Relaxed crystal structures

Sr2Os2O7 (Fd-3m), relaxed in r2SCAN:
{"group": "Fd-3m", "origin": 2, "cell": {"a": 10.467}, "sites": [["Sr", "16d", 0.5, 0.5, 0.5], ["Os", "16c", 0, 0, 0], ["O", "48f", 0.3132, 0.125, 0.125], ["O", "8b", 0.375, 0.375, 0.375]]}

Sr7Tc8O24 (P-4m2), relaxed in r2SCAN:
{"group": "P-4m2", "cell": {"a": 7.853, "c": 7.88}, "sites": [["Sr", "1b", 0.5, 0.5, 0], ["Sr", "1c", 0.5, 0.5, 0.5], ["Sr", "1d", 0, 0, 0.5], ["Sr", "2g", 0, 0.5, -0.0004], ["Sr", "2g", 0, 0.5, 0.4976], ["Tc", "8l", 0.2472, 0.2474, 0.2473], ["O", "4h", 0.2562, 0.2562, 0], ["O", "4i", 0.25, 0.25, 0.5], ["O", "4j", 0.2788, 0, 0.2546], ["O", "4j", 0.2329, 0, 0.744], ["O", "4k", 0.2265, 0.5, 0.2501], ["O", "4k", 0.2738, 0.5, 0.7492]]}

Sr4Tc5O15 (P4/m), relaxed in r2SCAN:
{"group": "P4/m", "cell": {"a": 8.754, "c": 3.921}, "sites": [["Sr", "4j", 0.1959, 0.3971, 0], ["Tc", "4k", 0.2931, 0.0976, 0.5], ["Tc", "1d", 0.5, 0.5, 0.5], ["O", "4j", 0.3072, 0.1022, 0], ["O", "1c", 0.5, 0.5, 0], ["O", "4k", 0.1032, 0.2065, 0.5], ["O", "4k", 0.399, 0.2994, 0.5], ["O", "2f", 0, 0.5, 0.5]]}

Sr4Tc5O15 (R-3m), relaxed in r2SCAN:
{"group": "R-3m", "cell": {"a": 5.537, "c": 33.904}, "sites": [["Sr", "6c", 0, 0, 0.2003], ["Sr", "6c", 0, 0, 0.3973], ["Tc", "6c", 0, 0, 0.3015], ["Tc", "6c", 0, 0, 0.098], ["Tc", "3b", 0, 0, 0.5], ["O", "9e", 0.5, 0, 0], ["O", "18h", 0.5005, 0.4995, 0.2003], ["O", "18h", 0.4954, 0.5046, 0.4007]]}

Sr3Tc4O12 (R-3m), relaxed in r2SCAN:
{"group": "R-3m", "cell": {"a": 5.519, "c": 27.051}, "sites": [["Sr", "6c", 0, 0, 0.2528], ["Sr", "3b", 0, 0, 0.5], ["Tc", "6c", 0, 0, 0.3733], ["Tc", "6c", 0, 0, 0.1233], ["O", "9e", 0.5, 0, 0], ["O", "9d", 0.5, 0, 0.5], ["O", "18h", 0.4959, 0.5041, 0.2489]]}

Sr3Tc4O12 (Im-3m), relaxed in r2SCAN:
{"group": "Im-3m", "cell": {"a": 7.811}, "sites": [["Sr", "6b", 0, 0.5, 0.5], ["Tc", "8c", 0.25, 0.25, 0.25], ["O", "24h", 0, 0.255, 0.255]]}
